Relaxed structures: amorphous Al0.7B0.3N1 on GaN

The learned potential PET-MAD made the insulator by melting and quenching. DFT then relaxed each cell, the stacks only partly.

A periodic stack with two interfaces, and hydrogen caps where the channel is cut (Al56B24Ga120H18N206), relaxed in r2SCAN:
424
Lattice="9.5674 5.5237 0 -9.5674 5.5237 0 0 0 47.7285" pbc="T T T"
Ga -4.82 2.834 0.015
Ga -1.597 2.85 0.032
Ga 3.191 5.576 0.036
Ga -0.037 0.054 0.086
Ga 6.398 5.573 0.061
N -8.003 4.635 0.636
N 4.796 4.62 0.633
N -4.847 4.681 0.642
N -1.649 4.712 0.595
N 1.555 4.672 0.632
N -3.194 7.428 0.613
N -0.039 7.423 0.576
N -3.203 1.897 0.652
N 0 1.907 0.658
N 3.159 1.906 0.661
N 7.959 4.621 0.696
N 3.166 7.419 0.672
Ga 3.184 1.848 2.595
Ga -3.192 1.85 2.601
Ga 0.004 1.854 2.601
Ga -7.97 4.603 2.588
Ga -4.791 4.616 2.584
Ga -1.601 4.627 2.564
Ga 1.584 4.61 2.579
Ga 4.785 4.6 2.592
Ga -3.187 7.373 2.578
Ga -0.005 7.371 2.56
Ga 3.185 7.374 2.602
Ga -1.596 10.122 2.626
N 0 0 3.237
N -4.784 2.762 3.237
N -1.595 2.762 3.237
N 1.595 2.762 3.237
N 4.784 2.762 3.237
N -6.378 5.524 3.237
N -3.189 5.524 3.237
N 0 5.524 3.237
N 3.189 5.524 3.237
N 6.378 5.524 3.237
N -1.595 8.286 3.237
N 1.595 8.286 3.237
Ga 0 0 5.194
Ga -4.784 2.762 5.194
Ga -1.595 2.762 5.194
Ga 1.595 2.762 5.194
Ga 4.784 2.762 5.194
Ga -6.378 5.524 5.194
Ga -3.189 5.524 5.194
Ga 0 5.524 5.194
Ga 3.189 5.524 5.194
Ga 6.378 5.524 5.194
Ga -1.595 8.286 5.194
Ga 1.595 8.286 5.194
N -3.189 1.841 5.835
N 0 1.841 5.835
N 3.189 1.841 5.835
N -7.973 4.603 5.835
N -4.784 4.603 5.835
N -1.595 4.603 5.835
N 1.595 4.603 5.835
N 4.784 4.603 5.835
N 7.973 4.603 5.835
N -3.189 7.365 5.835
N 0 7.365 5.835
N 3.189 7.365 5.835
Ga -3.189 1.841 7.792
Ga 0 1.841 7.792
Ga 3.189 1.841 7.792
Ga -7.973 4.603 7.792
Ga -4.784 4.603 7.792
Ga -1.595 4.603 7.792
Ga 1.595 4.603 7.792
Ga 4.784 4.603 7.792
Ga 7.973 4.603 7.792
Ga -3.189 7.365 7.792
Ga 0 7.365 7.792
Ga 3.189 7.365 7.792
N 0 0 8.432
N -4.784 2.762 8.432
N -1.595 2.762 8.432
N 1.595 2.762 8.432
N 4.784 2.762 8.432
N -6.378 5.524 8.432
N -3.189 5.524 8.432
N 0 5.524 8.432
N 3.189 5.524 8.432
N 6.378 5.524 8.432
N -1.595 8.286 8.432
N 1.595 8.286 8.432
Ga 0 0 10.389
Ga -4.784 2.762 10.389
Ga -1.595 2.762 10.389
Ga 1.595 2.762 10.389
Ga 4.784 2.762 10.389
Ga -6.378 5.524 10.389
Ga -3.189 5.524 10.389
Ga 0 5.524 10.389
Ga 3.189 5.524 10.389
Ga 6.378 5.524 10.389
Ga -1.595 8.286 10.389
Ga 1.595 8.286 10.389
N -3.189 1.841 11.029
N 0 1.841 11.029
N 3.189 1.841 11.029
N -7.973 4.603 11.029
N -4.784 4.603 11.029
N -1.595 4.603 11.029
N 1.595 4.603 11.029
N 4.784 4.603 11.029
N 7.973 4.603 11.029
N -3.189 7.365 11.029
N 0 7.365 11.029
N 3.189 7.365 11.029
H -3.189 1.841 12.049
H 0 1.841 12.049
H 3.189 1.841 12.049
H -7.973 4.603 12.049
H -1.595 4.603 12.049
H 4.784 4.603 12.049
H -3.189 7.365 12.049
H 0 7.365 12.049
H 3.189 7.365 12.049
H -3.189 1.841 16.009
H 0 1.841 16.009
H 3.189 1.841 16.009
H -7.973 4.603 16.009
H -1.595 4.603 16.009
H 4.784 4.603 16.009
H -3.189 7.365 16.009
H 0 7.365 16.009
H 3.189 7.365 16.009
N -3.189 1.841 17.029
N 0 1.841 17.029
N 3.189 1.841 17.029
N -7.973 4.603 17.029
N -4.784 4.603 17.029
N -1.595 4.603 17.029
N 1.595 4.603 17.029
N 4.784 4.603 17.029
N 7.973 4.603 17.029
N -3.189 7.365 17.029
N 0 7.365 17.029
N 3.189 7.365 17.029
Ga 0 0 17.669
Ga -4.784 2.762 17.669
Ga -1.595 2.762 17.669
Ga 1.595 2.762 17.669
Ga 4.784 2.762 17.669
Ga -6.378 5.524 17.669
Ga -3.189 5.524 17.669
Ga 0 5.524 17.669
Ga 3.189 5.524 17.669
Ga 6.378 5.524 17.669
Ga -1.595 8.286 17.669
Ga 1.595 8.286 17.669
N 0 0 19.626
N -4.784 2.762 19.626
N -1.595 2.762 19.626
N 1.595 2.762 19.626
N 4.784 2.762 19.626
N -6.378 5.524 19.626
N -3.189 5.524 19.626
N 0 5.524 19.626
N 3.189 5.524 19.626
N 6.378 5.524 19.626
N -1.595 8.286 19.626
N 1.595 8.286 19.626
Ga -3.189 1.841 20.266
Ga 0 1.841 20.266
Ga 3.189 1.841 20.266
Ga -7.973 4.603 20.266
Ga -4.784 4.603 20.266
Ga -1.595 4.603 20.266
Ga 1.595 4.603 20.266
Ga 4.784 4.603 20.266
Ga 7.973 4.603 20.266
Ga -3.189 7.365 20.266
Ga 0 7.365 20.266
Ga 3.189 7.365 20.266
N -3.189 1.841 22.223
N 0 1.841 22.223
N 3.189 1.841 22.223
N -7.973 4.603 22.223
N -4.784 4.603 22.223
N -1.595 4.603 22.223
N 1.595 4.603 22.223
N 4.784 4.603 22.223
N 7.973 4.603 22.223
N -3.189 7.365 22.223
N 0 7.365 22.223
N 3.189 7.365 22.223
Ga 0 0 22.863
Ga -4.784 2.762 22.863
Ga -1.595 2.762 22.863
Ga 1.595 2.762 22.863
Ga 4.784 2.762 22.863
Ga -6.378 5.524 22.863
Ga -3.189 5.524 22.863
Ga 0 5.524 22.863
Ga 3.189 5.524 22.863
Ga 6.378 5.524 22.863
Ga -1.595 8.286 22.863
Ga 1.595 8.286 22.863
N 0 0 24.82
N -4.784 2.762 24.82
N -1.595 2.762 24.82
N 1.595 2.762 24.82
N 4.784 2.762 24.82
N -6.378 5.524 24.82
N -3.189 5.524 24.82
N 0 5.524 24.82
N 3.189 5.524 24.82
N 6.378 5.524 24.82
N -1.595 8.286 24.82
N 1.595 8.286 24.82
Ga 3.197 7.363 25.431
Ga 0.012 1.838 25.456
Ga -7.955 4.598 25.469
Ga -4.781 4.594 25.453
Ga -1.602 4.606 25.471
Ga 1.594 4.595 25.453
Ga 4.78 4.586 25.461
Ga -6.369 7.355 25.481
Ga -3.193 7.367 25.534
Ga -0.004 7.363 25.469
Ga 6.37 7.366 25.464
Ga -1.58 10.111 25.472
N 0.059 1.801 27.406
N -4.759 4.526 27.364
N 1.613 4.546 27.406
N 4.782 4.531 27.41
N -1.596 4.573 27.419
N -6.351 7.286 27.423
N 0.013 7.315 27.423
N 3.221 7.313 27.354
N 6.375 7.322 27.426
N -1.528 10.054 27.429
N 1.668 10.06 27.426
N -3.196 7.34 27.541
Ga -1.56 2.709 27.998
Ga 6.404 5.432 27.96
Ga -9.475 5.472 28.029
Ga 0.011 5.465 28.039
Ga 3.2 5.482 27.985
Ga 1.636 8.202 28.001
Ga 1.669 2.705 28.073
Ga -6.279 5.455 28.118
Ga -3.233 5.453 28.132
Ga 4.765 8.259 28.092
Ga -4.835 8.227 28.218
Ga -1.561 8.205 28.2
N -1.54 2.596 29.923
N 6.451 5.336 29.879
N -3.383 5.063 29.983
N -6.066 5.19 30
N -0.01 5.411 29.984
N -9.302 5.456 29.983
N 3.12 5.662 29.989
N 1.909 7.987 29.982
N 1.715 2.73 30.062
N 4.304 2.925 30.095
B 3.193 7.158 30.065
N 4.559 7.778 30.05
N -1.175 8.327 30.119
Al 6.407 7.146 30.351
Al -1.411 10.172 30.429
Al 0.103 1.759 30.538
Al -1.657 4.464 30.492
Al 4.748 4.679 30.53
Al 1.894 9.899 30.523
Al 1.589 4.599 30.599
B -4.714 5.023 30.587
Al 0.255 7.187 30.614
B 3.091 2.384 30.694
Al -1.695 8.184 31.979
Al 4.702 8.302 31.993
N 3.119 1.911 32.147
N -4.738 4.69 32.123
N 6.282 7.263 32.187
N -1.565 4.431 32.335
N -1.562 10.111 32.298
N -0.033 1.756 32.392
N 4.772 4.693 32.398
N 1.767 9.843 32.423
N 1.625 4.561 32.492
N -0.13 7.143 32.516
N -3.155 7.281 32.478
Al -4.742 8.285 32.679
Al -1.761 2.63 32.811
Al -3.084 5.433 32.803
Al -6.303 5.572 32.822
N 3.182 7.605 32.856
Al 0.08 10.908 32.915
Al 1.546 2.689 33.002
Al 6.417 5.502 32.964
Al 3.18 5.522 33.096
Al -0.05 5.163 33.242
B 2.07 8.56 33.152
B 0.016 7.814 33.816
Al -2.839 7.43 34.381
N 1.356 8.082 34.472
N -4.44 8.315 34.532
N -2.256 2.595 34.597
N -1.131 8.267 34.609
N -9.181 5.51 34.712
N -2.845 5.592 34.717
N -6.552 5.855 34.717
N 1.46 2.318 34.867
N 6.647 5.515 34.918
B -8.007 6.34 34.888
Al 3.228 7.543 34.852
N 0.039 4.565 35.041
N 3.35 5.601 34.978
Al -0.368 2.728 35.346
B 7.254 6.845 35.348
N -5.371 3.557 35.373
Al -3.487 3.871 35.393
Al 4.884 4.451 35.438
Al -1.155 10.313 35.491
B -5.84 4.917 35.706
Al -5.526 7.342 35.752
Al 2.163 4.127 35.914
Al -1.381 5.298 36.061
Al 0.096 8.105 36.069
N -1.327 1.374 36.403
N 3.931 3.413 36.67
N -5.428 5.781 36.866
N -2.723 4.156 37.048
N -0.466 6.621 37.049
N -0.695 9.507 37.157
N 1.691 4.068 37.705
Al -0.48 0.369 37.865
Al -3.842 5.412 37.901
N 1.079 1.453 37.988
Al -1.868 2.648 37.988
B 0.758 2.93 38.105
Al -1.384 7.919 38.12
Al 0.448 5.342 38.345
Al 3.349 3.647 38.429
Al -6.842 6.156 38.385
N -0.452 3.642 38.466
N -2.996 7.008 38.6
N 7.804 6.537 38.981
N -6.955 4.417 39.118
N 4.04 5.147 39.175
N 1.324 6.627 39.413
B -5.644 3.91 39.495
N -4.497 4.828 39.513
Al 3.115 6.627 39.512
N -6.083 7.508 39.53
B -2.145 6.725 39.863
N -0.954 7.462 39.891
Al -4.282 7.408 39.955
B 0.505 7.619 40.046
N 4.192 8.059 39.96
Al 5.424 4.95 40.238
B 1.904 9.845 40.424
Al -1.696 1.242 40.74
B -3.647 4.762 40.655
B 5.397 7.831 40.724
N 0.914 8.835 40.775
N 5.713 3.335 41.001
N -2.871 6.027 40.955
N 5.964 6.515 41.068
Al 2.634 1.616 41.247
N -7.198 5.317 41.428
N -3.602 3.515 41.452
N -1.198 2.702 41.705
N 1.394 2.938 41.792
Al -0.181 9.168 42.228
B 0.091 2.534 42.284
N 8.32 5.284 42.35
B -2.351 3.29 42.51
Al 5.141 3.123 42.703
B 2.381 3.372 42.732
Al -2.136 6.26 42.661
B -7.154 4.772 42.773
Al 6.475 5.998 42.795
Al -4.91 2.842 42.899
N 3.456 2.313 43.004
B -0.061 0.263 43.087
N -2.015 4.585 43.314
B 3.623 5.542 43.312
N 2.443 4.657 43.418
N 5.034 4.873 43.419
N 3.522 6.966 43.372
N -0.85 7.708 43.354
N 1 10.209 43.401
N 0.196 1.602 43.495
N -3.178 2.2 43.491
N -5.946 4.295 43.475
N -3.222 7.559 43.874
B -1.937 8.136 44.243
Al 3.043 1.945 44.922
Al 0.119 7.483 45.021
Al -5.15 4.664 45.105
Al -1.652 4.672 45.053
Al 1.717 4.716 45.115
Al 3.255 7.39 45.138
Al -0.043 1.937 45.236
B -3.838 7.162 45.179
Al 1.42 10.164 45.199
Al -3.127 2.039 45.273
Al 4.937 4.619 45.268
N -0.013 5.661 45.629
N -1.473 8.776 45.566
N 1.569 2.89 45.742
B 8.019 4.812 45.687
N -3.524 5.794 45.706
N -4.787 8.193 45.743
N 1.637 8.32 45.723
N -4.792 2.87 45.827
N 6.654 5.499 45.808
N -6.632 5.695 45.756
N -1.57 2.923 45.853
N 9.313 5.538 45.872
N 3.318 5.567 45.88
Ga -0.025 5.587 47.62
Ga 1.595 2.84 47.684
Ga 4.75 2.765 47.707
Ga -6.452 5.618 47.689
Ga -3.294 5.608 47.656
Ga 1.588 8.316 47.686
Ga -1.632 8.355 47.669
